Relaxed point defects in Y3AlO6 (Cmc21)

Each is one defect in a periodic cell, named by the atoms that it adds and removes. Nearby atoms may have rearranged, and its site needn't be the most stable one. Unless it was free, the lattice is the bulk crystal's, which may come from another functional.

One interstitial Ag atom (AgAl16O96Y48, atomic moments summing to 0.8 μB), relaxed in r2SCAN:
161
Lattice="8.8177 0 10.709 -8.8177 0 10.709 8.8177 -11.0506 0" pbc="T T T"
O 5.799 -8.17 1.277
O 1.31 -2.625 1.309
Y 4.476 -6.683 2.636
Y -0.02 -1.137 2.69
Y 6.122 -9.872 2.898
Y 1.664 -4.385 2.865
O 2.993 -2.779 3.843
O 4.435 -8.702 4.036
O 7.496 -8.413 3.977
O -0.216 -3.048 4.047
O 3.199 -5.793 4.124
O 5.965 -5.731 4.116
O -1.438 -0.147 4.146
O 1.402 -0.142 4.144
Y 4.673 -4.453 5.342
Y 8.812 -9.891 5.352
Y 1.819 -6.804 5.518
Y 7.196 -6.73 5.603
Ag 2.052 -4.002 5.556
Y -2.78 -1.1 5.591
Y 2.705 -1.064 5.597
Al 4.452 -8.919 5.787
Al -0.246 -3.275 5.814
O 4.429 -10.566 6.455
O 13.231 -10.536 6.453
O 8.824 -5.024 6.455
O -0.31 -4.911 6.576
O 3.107 -8.2 6.685
O 5.794 -8.17 6.666
O 11.903 -8.133 6.677
O 8.856 -7.879 6.727
O 7.422 -2.65 6.653
O -1.539 -2.529 6.743
O 1.121 -2.417 6.726
O 4.367 -2.367 6.689
O 7.395 -10.819 6.821
O 10.241 -10.787 6.824
O 5.907 -5.409 6.832
O 3.103 -5.427 6.92
Y 4.453 -6.704 8.078
Y -0.046 -1.069 8.059
Y 2.721 -9.9 8.283
Y 6.108 -9.859 8.288
Y 11.528 -9.855 8.29
Y 7.133 -4.35 8.294
Y -1.768 -4.304 8.278
Y 1.645 -4.424 8.369
Al 0.046 -7.671 8.462
Al 8.829 -7.657 8.477
Al 4.371 -2.164 8.451
Al -4.447 -2.125 8.476
O 8.828 -6.006 9.14
O -4.442 -0.475 9.143
O 4.37 -0.513 9.124
O 0.064 -6.04 9.181
O 7.473 -8.392 9.35
O 3.022 -2.916 9.333
O 5.728 -2.896 9.328
O 4.418 -8.687 9.415
O 13.243 -8.688 9.386
O 1.374 -8.439 9.355
O 10.175 -8.401 9.362
O -0.026 -3.162 9.406
O 8.795 -3.152 9.386
O -3.107 -2.862 9.375
O -2.998 -5.698 9.503
O 3.003 -5.719 9.539
O 5.837 -5.684 9.513
O 11.809 -5.684 9.499
O -7.422 -0.188 9.501
O 7.384 -0.163 9.493
O -1.447 -0.129 9.527
O 1.394 -0.145 9.505
Y -0.004 -9.912 10.706
Y 8.811 -9.886 10.735
Y -4.411 -4.372 10.712
Y 4.404 -4.381 10.721
Y -1.676 -6.689 10.923
Y 10.532 -6.699 10.947
Y 2.694 -1.17 10.933
Y 6.086 -1.167 10.935
Y 1.714 -6.717 10.978
Y 7.128 -6.68 10.968
Y -6.131 -1.177 10.961
Y -2.728 -1.148 10.964
Al 13.248 -8.908 11.132
Al 8.788 -3.368 11.136
Al 4.428 -8.899 11.164
Al -0.011 -3.359 11.151
O 13.239 -10.555 11.799
O 4.419 -10.545 11.835
O -0.008 -5.008 11.825
O 8.808 -5.019 11.807
O 3.079 -8.154 12.042
O 5.778 -8.151 12.037
O 11.908 -8.157 12.014
O -1.354 -2.607 12.028
O 1.343 -2.62 12.021
O 7.429 -2.631 11.997
O -4.399 -2.342 12.049
O 0.01 -7.887 12.065
O 8.824 -7.878 12.07
O 4.384 -2.354 12.065
O 1.416 -10.862 12.176
O 7.411 -10.862 12.195
O 10.241 -10.871 12.175
O 16.22 -10.885 12.166
O 11.823 -5.362 12.174
O -2.97 -5.343 12.155
O 2.992 -5.349 12.193
O 5.808 -5.349 12.179
Y 4.421 -6.655 13.408
Y 0.005 -1.13 13.393
Y 2.717 -9.866 13.618
Y 6.117 -9.865 13.644
Y 11.545 -9.885 13.617
Y -1.647 -4.355 13.585
Y 1.703 -4.35 13.631
Y 7.083 -4.32 13.631
Al 0.029 -7.667 13.813
Al 8.807 -7.663 13.822
Al -4.396 -2.121 13.799
Al 4.368 -2.132 13.817
O 0.059 -6.02 14.481
O 8.824 -6.014 14.474
O -4.368 -0.48 14.507
O 4.373 -0.479 14.477
O 1.374 -8.41 14.696
O 7.476 -8.411 14.72
O 10.173 -8.422 14.67
O -0.009 -3.156 14.746
O -3.071 -2.916 14.684
O 3.013 -2.867 14.697
O 5.696 -2.877 14.711
O 4.415 -8.676 14.753
O 3.014 -5.678 14.859
O 5.831 -5.677 14.871
O -1.414 -0.175 14.863
O 1.401 -0.149 14.855
Y 8.807 -9.896 16.066
Y 4.396 -4.355 16.078
Y 1.725 -6.687 16.298
Y 7.136 -6.633 16.341
Y -2.724 -1.151 16.302
Y 2.674 -1.171 16.304
Al 4.431 -8.877 16.504
Al -0.023 -3.378 16.496
O 5.786 -8.144 17.383
O 8.878 -7.839 17.414
O 1.307 -2.611 17.381
O 4.342 -2.341 17.435
O 7.397 -10.872 17.527
O 10.222 -10.862 17.538
O 2.967 -5.334 17.534
O 5.746 -5.336 17.549
Y 4.394 -6.652 18.742
Y -0.013 -1.136 18.741
Y 6.113 -9.858 18.974
Y 1.69 -4.344 18.981
O 7.495 -8.408 20.028
O 3.028 -2.882 20.065

One interstitial Ag atom (AgAl16O96Y48, charge +2, atomic moments summing to 0.9 μB), relaxed in r2SCAN:
161
Lattice="8.8177 0 10.709 -8.8177 0 10.709 8.8177 -11.0506 0" pbc="T T T"
O 5.768 -8.146 1.293
O 1.403 -2.626 1.285
Y 4.435 -6.659 2.681
Y 0.028 -1.127 2.658
Y 6.128 -9.857 2.901
Y 1.724 -4.344 2.9
O 3.123 -2.889 3.919
O 4.418 -8.671 4.014
O 7.475 -8.421 4.005
O 0.041 -3.155 3.991
O 3.01 -5.685 4.13
O 5.841 -5.682 4.138
O -1.378 -0.149 4.141
O 1.43 -0.126 4.135
Y 8.805 -9.924 5.37
Y 4.423 -4.375 5.352
Y 2.849 -1.133 5.389
Y -2.734 -1.149 5.512
Y 1.724 -6.72 5.555
Y 7.137 -6.676 5.579
Al 0.079 -3.389 5.732
Al 4.396 -8.888 5.764
O 4.395 -10.535 6.422
O 13.23 -10.549 6.408
O 8.867 -5.032 6.448
O 1.622 -2.844 6.428
O 0.019 -5.022 6.466
O 5.742 -8.12 6.638
O -1.258 -2.616 6.585
O 3.048 -8.164 6.654
O 11.866 -8.171 6.669
O 8.833 -7.908 6.719
O 7.522 -2.633 6.668
O 4.498 -2.345 6.697
O 10.244 -11.006 6.84
O 3.039 -5.404 6.807
O 5.864 -5.324 6.815
O 7.3 -10.868 6.851
Y 4.444 -6.649 8.02
Ag 1.996 -1.568 8.067
Y 1.689 -4.54 8.241
Y -1.645 -4.405 8.209
Y 2.695 -9.871 8.255
Y 11.517 -9.751 8.254
Y 6.037 -9.739 8.257
Y 7.193 -4.372 8.263
Y -0.663 -1.246 8.255
Al 4.571 -2.159 8.446
Al -4.294 -2.058 8.413
Al -0.004 -7.69 8.453
Al 8.816 -7.631 8.461
O 0.012 -6.03 9.105
O 8.863 -5.987 9.127
O -2.705 -2.542 9.089
O 4.421 -0.52 9.135
O -4.462 -0.432 9.115
O 7.45 -8.328 9.334
O 3.133 -2.931 9.261
O 13.208 -8.688 9.378
O 4.384 -8.637 9.392
O 1.333 -8.425 9.352
O 10.146 -8.414 9.354
O 0.078 -3.19 9.361
O 8.898 -3.152 9.381
O 5.848 -2.902 9.372
O 3.006 -5.721 9.502
O 5.844 -5.677 9.491
O 11.842 -5.706 9.501
O -2.969 -5.595 9.491
O -7.407 -0.18 9.488
O 1.353 -0.196 9.523
O 7.405 -0.161 9.491
O 7.261 -10.988 9.611
Y 0.005 -9.904 10.698
Y -4.415 -4.392 10.747
Y 4.442 -4.396 10.718
Y 8.793 -9.819 10.769
Y -1.682 -6.681 10.943
Y 7.129 -6.662 10.948
Y 10.526 -6.665 10.944
Y -6.091 -1.15 10.912
Y 1.714 -6.71 10.968
Y 6.153 -1.171 10.958
Y -2.743 -1.086 11.026
Y 2.77 -1.109 11.032
Al 4.427 -8.878 11.139
Al 13.227 -8.886 11.138
Al 0.04 -3.368 11.131
Al 8.861 -3.368 11.132
O 4.426 -10.531 11.805
O 13.221 -10.539 11.807
O 0.03 -5.015 11.8
O 8.851 -5.017 11.809
O 3.076 -8.143 12.026
O 5.778 -8.139 12.02
O 11.879 -8.138 12.012
O -1.319 -2.599 11.974
O 1.39 -2.606 11.998
O 7.517 -2.616 12.015
O -4.363 -2.365 12.02
O 4.425 -2.352 12.049
O 0.001 -7.877 12.072
O 8.821 -7.867 12.065
O 1.434 -10.865 12.157
O 16.238 -10.866 12.175
O 7.427 -10.85 12.217
O 10.251 -10.833 12.157
O -2.967 -5.352 12.175
O 3.018 -5.345 12.167
O 5.838 -5.326 12.171
O 11.844 -5.343 12.165
Y 4.427 -6.649 13.39
Y 0.025 -1.13 13.388
Y 2.708 -9.827 13.588
Y 11.543 -9.843 13.63
Y -1.663 -4.354 13.615
Y 1.723 -4.342 13.613
Y 7.149 -4.345 13.619
Y 6.121 -9.845 13.651
Al 0.001 -7.67 13.827
Al 8.823 -7.655 13.817
Al -4.34 -2.161 13.767
Al 4.431 -2.147 13.804
O -4.388 -0.502 14.436
O 0.002 -6.018 14.49
O 8.824 -6.012 14.493
O 4.452 -0.494 14.468
O 4.41 -8.672 14.737
O 1.346 -8.415 14.712
O 7.478 -8.403 14.698
O 10.173 -8.408 14.685
O 0.032 -3.153 14.738
O -3 -2.875 14.665
O 3.084 -2.886 14.68
O 5.786 -2.886 14.672
O 3 -5.687 14.847
O 5.838 -5.686 14.843
O -1.381 -0.156 14.849
O 1.443 -0.158 14.835
Y 4.423 -4.371 16.046
Y 8.838 -9.901 16.062
Y 1.699 -6.679 16.292
Y 7.128 -6.705 16.277
Y -2.628 -1.191 16.288
Y 2.725 -1.158 16.294
Al 4.416 -8.891 16.484
Al 0.05 -3.38 16.491
O 5.75 -8.139 17.374
O 8.826 -7.881 17.41
O 1.399 -2.634 17.373
O 4.451 -2.337 17.379
O 7.416 -10.867 17.528
O 10.231 -10.882 17.518
O 3.034 -5.363 17.522
O 5.847 -5.345 17.51
Y 4.445 -6.636 18.735
Y 0.011 -1.141 18.737
Y 6.114 -9.878 18.965
Y 1.78 -4.319 18.972
O 7.445 -8.397 20.04
O 3.277 -2.927 20.035

One interstitial Mg atom (Al8MgO48Y24, charge +2), loosely relaxed in r2SCAN:
81
Lattice="-8.8177 0 5.3545 -8.8177 0 -5.3545 0 -11.0506 0" pbc="T T T"
Y -8.824 -9.924 -5.345
Al -8.744 -3.37 -4.876
O -8.763 -5.027 -4.214
O -8.799 -7.926 -3.977
O -10.135 -2.631 -4.04
O -10.266 -10.866 -3.884
O -7.403 -2.633 -3.932
O -7.293 -0.003 -3.844
Y -13.219 -6.666 -2.67
Mg -6.421 -1.505 -2.617
Y -9.107 -1.181 -2.631
Y -6.156 -9.71 -2.479
Y -11.58 -9.836 -2.447
Y -7.151 -4.513 -2.428
Y -10.506 -4.392 -2.433
Al -4.176 -2.276 -2.254
Al -13.163 -2.171 -2.294
Al -8.859 -7.689 -2.231
O -4.501 -0.605 -1.713
O -13.264 -0.503 -1.664
O -8.823 -6.044 -1.559
O -5.681 -2.942 -1.486
O -13.257 -8.677 -1.35
O -4.426 -8.723 -1.355
O -10.209 -8.417 -1.357
O -14.51 -2.907 -1.403
O -11.806 -2.852 -1.391
O -7.525 -8.462 -1.34
O -8.804 -3.184 -1.311
O -2.919 -2.95 -1.302
O -7.375 -0.37 -1.283
O -5.819 -5.766 -1.198
O -14.636 -5.69 -1.211
O -11.815 -5.688 -1.202
O -2.974 -5.735 -1.207
O -10.295 -0.124 -1.188
Y -8.838 -9.913 0.013
Y -13.22 -4.39 0.01
Y -4.385 -4.437 0.009
Y -14.85 -1.123 -0.017
Y -15.935 -6.698 0.215
Y -10.522 -6.699 0.242
Y -1.694 -6.732 0.248
Y -2.698 -1.185 0.238
Y -7.132 -6.704 0.275
Y -11.534 -1.174 0.26
Y -6.075 -1.159 0.343
Al -13.216 -8.9 0.398
Al -4.415 -8.907 0.401
Al -8.815 -3.381 0.448
O -13.194 -10.567 0.997
O -4.424 -10.573 1.028
O -8.79 -5.032 1.128
O -14.58 -8.176 1.288
O -11.887 -8.151 1.305
O -5.761 -8.163 1.286
O -3.075 -8.172 1.297
O -10.171 -2.641 1.34
O -7.46 -2.625 1.319
O -4.379 -2.398 1.317
O -7.413 -10.873 1.43
O -8.836 -7.913 1.369
O -13.277 -2.336 1.366
O -10.229 -10.894 1.468
O -14.616 -5.383 1.464
O -5.804 -5.365 1.463
O -2.973 -5.374 1.468
O -11.782 -5.328 1.48
Y -13.184 -6.657 2.667
Y -8.839 -1.16 2.678
Y -11.528 -9.874 2.891
Y -6.157 -9.798 2.865
Y -10.417 -4.432 2.944
Y -7.082 -4.342 2.905
Al -8.839 -7.689 3.12
O -8.836 -6.042 3.801
O -10.169 -8.456 4.008
O -7.483 -8.413 4.001
O -8.725 -3.158 4.083
O -10.257 -0.182 4.144
O -7.438 -0.12 4.106

One interstitial Mg atom (Al8MgO48Y24), loosely relaxed in r2SCAN:
81
Lattice="-8.8177 0 5.3545 -8.8177 0 -5.3545 0 -11.0506 0" pbc="T T T"
Y -8.808 -9.918 -5.349
Al -8.779 -3.411 -4.925
O -8.815 -5.061 -4.247
O -10.149 -2.636 -4.108
O -8.811 -7.899 -4.01
O -7.426 -2.753 -3.99
O -10.439 -10.814 -3.943
O -7.662 -10.984 -3.801
Y -9.28 -1.075 -2.719
Y -6.057 -10.058 -2.501
Y -7.144 -4.627 -2.465
Y -10.491 -4.37 -2.474
Y -11.632 -9.787 -2.44
Al -4.434 -1.987 -2.375
Mg -6.872 -1.801 -2.353
Al -8.79 -7.747 -2.254
Al -13.165 -2.132 -2.246
O -8.752 -6.08 -1.599
O -13.228 -0.485 -1.578
O -3.097 -2.856 -1.466
O -11.72 -2.802 -1.468
O -7.487 -8.546 -1.359
O -10.194 -8.386 -1.388
O -8.68 -3.135 -1.391
O -14.474 -2.932 -1.354
O -4.145 -0.403 -1.448
O -4.435 -8.704 -1.332
O -13.257 -8.637 -1.307
O -5.755 -2.976 -1.326
O -5.792 -5.803 -1.22
O -14.631 -5.718 -1.232
O -11.773 -5.669 -1.239
O -2.97 -5.676 -1.235
O -7.508 -0.396 -1.153
O -10.328 -0.037 -1.209
Y -4.399 -4.366 -0.058
Y -8.812 -9.919 0.01
Y -13.187 -4.41 0.005
Y -2.728 -1.192 0.117
Y -15.898 -6.777 0.186
Y -10.499 -6.713 0.214
Y -1.684 -6.69 0.214
Y -11.496 -1.175 0.249
Y -7.11 -6.725 0.256
Y -14.836 -1.181 0.321
Al -13.206 -8.925 0.432
Al -4.455 -8.885 0.419
Al -8.705 -3.356 0.392
Y -6.044 -1.112 0.398
O -8.748 -5.019 1.034
O -13.168 -10.583 1.064
O -4.526 -10.501 1.162
O -14.596 -8.264 1.301
O -11.865 -8.173 1.3
O -5.773 -8.12 1.339
O -3.099 -8.122 1.284
O -8.832 -7.893 1.35
O -10.053 -2.614 1.262
O -7.389 -2.619 1.342
O -12.979 -2.504 1.258
O -14.593 -5.453 1.444
O -11.761 -5.397 1.449
O -5.802 -5.331 1.434
O -2.969 -5.326 1.438
O -4.364 -2.346 1.352
O -10.201 -10.898 1.479
O -7.407 -10.846 1.497
Y -4.402 -6.626 2.642
Y -13.169 -6.734 2.682
Y -8.772 -1.147 2.702
Y -11.488 -9.892 2.938
Y -7.081 -4.352 2.916
Y -10.534 -4.296 2.866
Y -6.114 -9.867 2.957
Al -8.839 -7.668 3.099
O -8.796 -6.02 3.755
O -10.188 -8.395 3.986
O -7.506 -8.436 3.984
O -8.781 -3.18 4.038
O -10.134 -0.175 4.143
O -7.349 -0.168 4.197

One interstitial Mg atom (Al8MgO48Y24, charge +1, atomic moments summing to 0.6 μB), relaxed in r2SCAN:
81
Lattice="-8.8177 0 5.3545 -8.8177 0 -5.3545 0 -11.0506 0" pbc="T T T"
Y -8.824 -9.926 -5.341
Al -8.755 -3.376 -4.872
O -8.769 -5.035 -4.223
O -8.801 -7.92 -3.983
O -10.143 -2.644 -4.023
O -10.255 -10.865 -3.854
O -7.434 -2.64 -3.921
O -7.296 -0.011 -3.842
Mg -6.417 -1.538 -2.621
Y -9.119 -1.188 -2.589
Y -6.137 -9.748 -2.471
Y -11.586 -9.851 -2.421
Y -7.124 -4.5 -2.433
Y -10.507 -4.401 -2.424
Al -13.166 -2.165 -2.277
Al -4.047 -2.098 -2.331
Al -8.846 -7.691 -2.237
O -13.297 -0.491 -1.675
O -4.698 -0.523 -1.678
O -8.812 -6.05 -1.56
O -5.624 -2.926 -1.505
O -4.413 -8.707 -1.35
O -7.509 -8.462 -1.35
O -10.197 -8.419 -1.363
O -14.523 -2.91 -1.413
O -11.819 -2.865 -1.376
O -13.258 -8.664 -1.349
O -8.789 -3.207 -1.319
O -2.941 -2.938 -1.258
O -7.433 -0.391 -1.282
O -5.812 -5.763 -1.208
O -14.639 -5.692 -1.219
O -11.813 -5.702 -1.204
O -2.976 -5.726 -1.217
O -10.326 -0.133 -1.158
Y -8.825 -9.923 -0.004
Y -13.233 -4.389 0.009
Y -4.388 -4.4 -0.032
Y -14.855 -1.118 -0.02
Y -15.939 -6.703 0.208
Y -10.519 -6.71 0.248
Y -1.697 -6.73 0.235
Y -7.12 -6.704 0.268
Y -6.056 -1.156 0.312
Y -2.676 -1.196 0.275
Al -13.226 -8.894 0.398
Al -4.393 -8.908 0.4
Al -8.782 -3.4 0.436
Y -11.537 -1.185 0.375
O -13.215 -10.558 0.996
O -4.389 -10.57 1.034
O -8.767 -5.045 1.123
O -14.59 -8.18 1.289
O -11.891 -8.157 1.298
O -5.746 -8.163 1.281
O -3.064 -8.165 1.308
O -10.128 -2.674 1.325
O -7.438 -2.635 1.309
O -13.413 -2.363 1.332
O -4.373 -2.387 1.332
O -7.378 -10.874 1.415
O -8.82 -7.904 1.361
O -10.146 -10.826 1.472
O -14.617 -5.402 1.457
O -5.8 -5.356 1.452
O -2.969 -5.36 1.457
O -11.78 -5.327 1.475
Y -13.177 -6.679 2.668
Y -4.398 -6.654 2.664
Y -8.848 -1.148 2.672
Y -11.562 -9.974 2.878
Y -6.15 -9.808 2.862
Y -10.435 -4.411 2.946
Y -7.086 -4.349 2.897
Al -8.854 -7.702 3.116
O -8.849 -6.049 3.794
O -10.174 -8.473 4.007
O -7.482 -8.41 3.992
O -8.734 -3.161 4.086
O -7.452 -0.114 4.095
O -10.238 -0.183 4.189

One interstitial F atom (Al8FO48Y24, charge -1), loosely relaxed in r2SCAN:
81
Lattice="-8.8177 0 5.3545 -8.8177 0 -5.3545 0 -11.0506 0" pbc="T T T"
Al -8.822 -3.381 -4.913
O -8.819 -5.033 -4.244
O -8.785 -7.889 -3.992
O -10.175 -2.635 -4.034
O -7.478 -2.639 -4.034
O -10.226 -10.881 -3.887
O -7.452 -10.925 -3.801
Y -13.217 -6.666 -2.653
Y -4.402 -6.676 -2.666
Y -8.833 -1.153 -2.643
Y -11.51 -9.862 -2.428
Y -6.101 -9.898 -2.4
Y -10.518 -4.355 -2.432
Y -7.117 -4.355 -2.432
Al -8.781 -7.678 -2.239
Al -13.21 -2.141 -2.217
Al -4.435 -2.144 -2.214
O -8.788 -6.026 -1.581
O -13.182 -0.501 -1.538
O -4.462 -0.522 -1.481
O -10.123 -8.425 -1.367
O -14.569 -2.885 -1.354
O -3.069 -2.893 -1.362
O -4.406 -8.706 -1.287
O -13.08 -8.592 -1.331
O -7.445 -8.424 -1.338
O -8.822 -3.182 -1.312
O -11.865 -2.893 -1.346
O -5.773 -2.915 -1.339
O -14.642 -5.685 -1.196
O -11.81 -5.668 -1.203
O -5.821 -5.7 -1.193
O -2.99 -5.69 -1.187
O -10.234 -0.164 -1.187
O -7.412 -0.18 -1.163
F -14.779 -9.903 -0.174
Y -17.605 -9.933 -0.001
Y -8.806 -9.907 0.027
Y -13.229 -4.359 0.024
Y -4.408 -4.376 0.013
Y -10.566 -6.741 0.229
Y -1.685 -6.695 0.248
Y -2.723 -1.158 0.248
Y -14.952 -1.128 0.237
Y -15.903 -6.716 0.255
Y -7.122 -6.69 0.258
Y -6.107 -1.171 0.275
Y -11.538 -1.141 0.28
Al -13.306 -8.975 0.433
Al -8.829 -3.394 0.438
Al -4.404 -8.904 0.462
O -8.815 -5.036 1.109
O -4.395 -10.543 1.153
O -13.027 -10.569 1.293
O -11.911 -8.154 1.297
O -5.751 -8.146 1.333
O -3.049 -8.143 1.314
O -10.193 -2.659 1.302
O -7.488 -2.638 1.319
O -14.541 -8.093 1.441
O -8.844 -7.868 1.352
O -4.408 -2.359 1.387
O -13.253 -2.349 1.385
O -10.191 -10.874 1.479
O -7.386 -10.873 1.498
O -11.818 -5.358 1.472
O -2.993 -5.351 1.474
O -14.639 -5.337 1.478
O -5.828 -5.34 1.478
Y -8.858 -1.175 2.67
Y -11.522 -9.856 2.909
Y -10.526 -4.364 2.921
Y -7.121 -4.345 2.932
Y -6.112 -9.864 2.971
Al -8.85 -7.639 3.102
O -8.844 -5.995 3.776
O -7.498 -8.37 3.939
O -10.17 -8.396 4.005
O -8.837 -3.19 4.043
O -7.53 -0.31 4.123
O -10.271 -0.163 4.15

One interstitial F atom (Al8FO48Y24, charge +3), relaxed in r2SCAN:
81
Lattice="-8.8177 0 5.3545 -8.8177 0 -5.3545 0 -11.0506 0" pbc="T T T"
Al -8.755 -3.394 -4.948
O -8.766 -5.032 -4.249
O -7.35 -2.655 -4.111
O -8.828 -7.94 -4.003
O -10.043 -2.587 -4.019
F -7.345 -10.913 -3.921
O -10.149 -10.823 -3.885
O -9.513 -10.498 -2.62
Y -8.459 -1.49 -2.589
Y -7.079 -4.497 -2.454
Y -6.026 -9.827 -2.383
Y -11.716 -9.717 -2.437
Y -10.49 -4.391 -2.446
Al -13.132 -2.15 -2.284
Al -4.419 -2.146 -2.267
Al -8.845 -7.706 -2.241
O -8.809 -6.05 -1.585
O -13.142 -0.502 -1.575
O -4.368 -0.505 -1.575
O -10.149 -0.215 -1.526
O -7.479 -8.444 -1.366
O -14.502 -2.872 -1.411
O -11.794 -2.875 -1.373
O -5.809 -2.872 -1.436
O -3.068 -2.897 -1.374
O -13.279 -8.663 -1.31
O -4.38 -8.713 -1.336
O -10.205 -8.418 -1.31
O -8.757 -3.234 -1.297
O -14.644 -5.679 -1.218
O -11.808 -5.697 -1.231
O -5.795 -5.741 -1.219
O -2.979 -5.702 -1.221
O -7.336 -0.183 -1.232
Y -13.199 -4.41 -0.008
Y -4.405 -4.406 -0.025
Y -8.715 -9.832 0.051
Y -14.816 -1.216 0.09
Y -15.922 -6.692 0.228
Y -10.524 -6.707 0.226
Y -7.122 -6.674 0.237
Y -1.682 -6.667 0.232
Y -2.679 -1.299 0.164
Y -11.542 -1.253 0.255
Y -6.059 -1.186 0.261
Al -13.259 -8.92 0.444
Al -4.402 -8.889 0.417
Al -8.778 -3.414 0.459
O -13.266 -10.583 1.086
O -4.364 -10.523 1.134
O -8.784 -5.049 1.128
O -10.222 -10.903 1.342
O -14.627 -8.216 1.321
O -11.902 -8.179 1.308
O -5.763 -8.154 1.282
O -3.065 -8.138 1.322
O -8.803 -7.901 1.344
O -10.134 -2.637 1.301
O -7.443 -2.619 1.314
O -4.341 -2.359 1.321
O -13.162 -2.348 1.328
O -14.591 -5.4 1.449
O -5.817 -5.332 1.447
O -2.977 -5.325 1.445
O -7.389 -10.887 1.462
O -11.787 -5.357 1.456
Y -13.176 -6.68 2.666
Y -4.426 -6.609 2.657
Y -8.794 -1.164 2.659
Y -11.504 -9.885 2.872
Y -6.143 -9.82 2.876
Y -10.494 -4.374 2.905
Y -7.099 -4.343 2.908
Al -8.827 -7.611 3.079
O -8.832 -5.993 3.793
O -10.149 -8.417 3.955
O -7.478 -8.382 3.951
O -8.795 -3.131 4.021
O -10.203 -0.131 4.185
O -7.378 -0.124 4.166
Y -8.78 -9.786 5.203

One interstitial F atom (Al8FO48Y24, atomic moments summing to 0.9 μB), loosely relaxed in r2SCAN:
81
Lattice="-8.8177 0 5.3545 -8.8177 0 -5.3545 0 -11.0506 0" pbc="T T T"
Al -9.008 -3.3 -5.045
O -8.025 -1.914 -4.696
O -8.652 -4.825 -4.221
O -10.384 -2.744 -4.072
O -8.827 -7.819 -4.01
O -10.201 -10.883 -3.908
F -7.395 -10.571 -3.888
O -6.688 -2.147 -3.075
Y -13.217 -6.666 -2.664
Y -8.79 -1.181 -2.656
Y -11.504 -9.893 -2.444
Y -10.501 -4.362 -2.444
Y -7.079 -4.325 -2.378
Y -6.024 -9.826 -2.343
Al -8.806 -7.648 -2.251
Al -4.575 -2.145 -2.288
Al -13.221 -2.136 -2.234
O -8.82 -6.004 -1.578
O -13.192 -0.491 -1.554
O -4.486 -0.49 -1.573
O -10.147 -8.418 -1.378
O -7.448 -8.379 -1.367
O -11.875 -2.907 -1.379
O -3.134 -2.852 -1.419
O -13.216 -8.686 -1.313
O -4.378 -8.677 -1.302
O -8.833 -3.14 -1.317
O -14.586 -2.862 -1.337
O -14.633 -5.678 -1.205
O -11.801 -5.706 -1.217
O -5.801 -5.702 -1.197
O -2.991 -5.676 -1.225
O -10.207 -0.165 -1.222
O -7.409 -0.1 -1.231
O -5.717 -2.957 -1.138
Y -8.816 -9.884 -0.006
Y -13.195 -4.373 -0.013
Y -4.37 -4.366 0.038
Y -10.504 -6.705 0.225
Y -7.105 -6.673 0.248
Y -1.717 -6.713 0.2
Y -14.87 -1.173 0.229
Y -11.49 -1.194 0.221
Y -2.757 -1.166 0.214
Y -15.936 -6.632 0.258
Y -6.116 -1.159 0.257
Al -13.244 -8.88 0.44
Al -8.794 -3.371 0.437
Al -4.389 -8.898 0.45
O -13.29 -10.518 1.147
O -4.399 -10.548 1.102
O -8.789 -5.024 1.091
O -11.867 -8.168 1.304
O -3.029 -8.174 1.306
O -14.568 -8.108 1.337
O -5.737 -8.139 1.309
O -10.144 -2.615 1.279
O -7.471 -2.609 1.338
O -13.094 -2.384 1.312
O -8.804 -7.865 1.362
O -11.814 -5.384 1.433
O -4.441 -2.326 1.38
O -10.217 -10.877 1.455
O -7.405 -10.855 1.473
O -2.955 -5.406 1.47
O -14.616 -5.283 1.485
O -5.81 -5.339 1.488
Y -13.227 -6.641 2.672
Y -8.795 -1.135 2.69
Y -11.526 -9.886 2.868
Y -6.104 -9.841 2.921
Y -10.607 -4.281 2.861
Y -7.139 -4.348 2.921
Al -8.8 -7.641 3.111
O -8.817 -6.02 3.831
O -8.929 -3.218 3.904
O -10.158 -8.428 3.96
O -7.457 -8.377 3.995
O -10.26 -0.165 4.116
O -7.377 -0.067 4.163
Y -8.894 -9.883 5.277
